Relaxed surfaces of ScPd2Al (I4/mmm)

Miller indices refer to the conventional cell with roughly a = 4.5 Å, c = 12.7 Å. A slab's termination, or an adsorbate's site, needn't be the most stable one. Unless it was free, the lattice is the bulk crystal's, which may come from another functional.

A (114) slab with OH added as an adsorbate (8 Al, 1 H, 1 O, 16 Pd and 8 Sc atoms), relaxed in RPBE with the first 16 atoms held:
34
Lattice="6.3967 0 0 3.1983 9.1465 0 0 0 21.8448" pbc="T T F"
Sc 6.397 1.25 6.113
Sc 3.198 5.909 6.117
Al 6.397 5.797 6.334
Pd 4.907 8.184 6.339
Pd 7.886 8.184 6.339
Pd 1.622 3.573 6.427
Pd 4.774 3.573 6.427
Al 3.198 1.383 6.473
Al 3.198 8.192 8.413
Al 3.198 3.57 8.543
Pd 4.713 5.91 8.473
Pd 8.08 5.91 8.473
Sc 6.397 8.123 8.527
Pd 1.514 1.293 8.57
Pd 4.882 1.293 8.57
Sc 6.397 3.666 8.569
Sc 3.198 1.414 10.81
Sc 3.198 5.902 10.804
Al 6.397 5.97 10.807
Pd 4.719 8.257 10.777
Pd 8.074 8.257 10.777
Pd 1.52 3.634 10.853
Pd 4.876 3.634 10.853
Al 6.397 1.326 10.952
Al 6.397 8.148 12.841
Pd 4.836 5.94 12.916
Pd 7.958 5.94 12.916
Pd 1.717 1.348 12.965
Pd 4.68 1.348 12.965
Al 3.198 3.722 13.002
Sc 6.397 3.618 13.208
Sc 3.198 8.241 13.681
O 3.198 8.378 15.534
H 3.198 8.291 16.493

A (114) slab with OH added as an adsorbate (8 Al, 1 H, 1 O, 16 Pd and 8 Sc atoms), relaxed in RPBE with the first 16 atoms held:
34
Lattice="6.3967 0 0 3.1983 9.1465 0 0 0 21.8448" pbc="T T F"
Sc 6.397 1.25 6.113
Sc 3.198 5.909 6.117
Al 6.397 5.797 6.334
Pd 4.907 8.184 6.339
Pd 7.886 8.184 6.339
Pd 1.622 3.573 6.427
Pd 4.774 3.573 6.427
Al 3.198 1.383 6.473
Al 3.198 8.192 8.413
Al 3.198 3.57 8.543
Pd 4.713 5.91 8.473
Pd 8.08 5.91 8.473
Sc 6.397 8.123 8.527
Pd 1.514 1.293 8.57
Pd 4.882 1.293 8.57
Sc 6.397 3.666 8.569
Pd 8.084 8.195 10.721
Pd 4.709 8.254 10.728
Sc 3.187 1.433 10.83
Sc 3.205 5.81 10.79
Al 6.421 5.959 10.752
Al 6.405 1.328 10.908
Pd 1.487 3.619 10.917
Pd 4.895 3.6 11.022
Pd 4.927 6.063 12.826
Pd 4.759 1.129 12.928
Pd 7.954 5.917 12.914
Al 6.416 8.174 12.86
Pd 1.677 1.384 13.006
Al 3.217 3.782 13.188
Sc 3.24 8.211 13.217
Sc 6.287 3.618 13.449
O 4.504 3.591 14.654
H 4.322 2.778 15.163

A (114) slab (8 Al, 16 Pd and 8 Sc atoms), relaxed in RPBE with the first 16 atoms held:
32
Lattice="6.3967 0 0 3.1983 9.1465 0 0 0 21.8448" pbc="T T F"
Sc 6.397 1.25 6.113
Sc 3.198 5.909 6.117
Al 6.397 5.797 6.334
Pd 4.907 8.184 6.339
Pd 7.886 8.184 6.339
Pd 1.622 3.573 6.427
Pd 4.774 3.573 6.427
Al 3.198 1.383 6.473
Al 3.198 8.192 8.413
Al 3.198 3.57 8.543
Pd 4.713 5.91 8.473
Pd 8.08 5.91 8.473
Sc 6.397 8.123 8.527
Pd 1.514 1.293 8.57
Pd 4.882 1.293 8.57
Sc 6.397 3.666 8.569
Sc 3.198 1.426 10.835
Sc 3.198 5.885 10.783
Al 6.397 5.982 10.813
Pd 4.715 8.261 10.781
Pd 8.078 8.261 10.781
Pd 1.514 3.637 10.874
Pd 4.883 3.637 10.874
Al 6.397 1.356 10.951
Pd 4.824 5.982 12.925
Pd 7.97 5.982 12.925
Al 6.397 8.168 12.9
Pd 1.713 1.369 13.026
Pd 4.683 1.369 13.026
Al 3.198 3.761 13.024
Sc 6.397 3.645 13.235
Sc 3.198 8.299 13.245
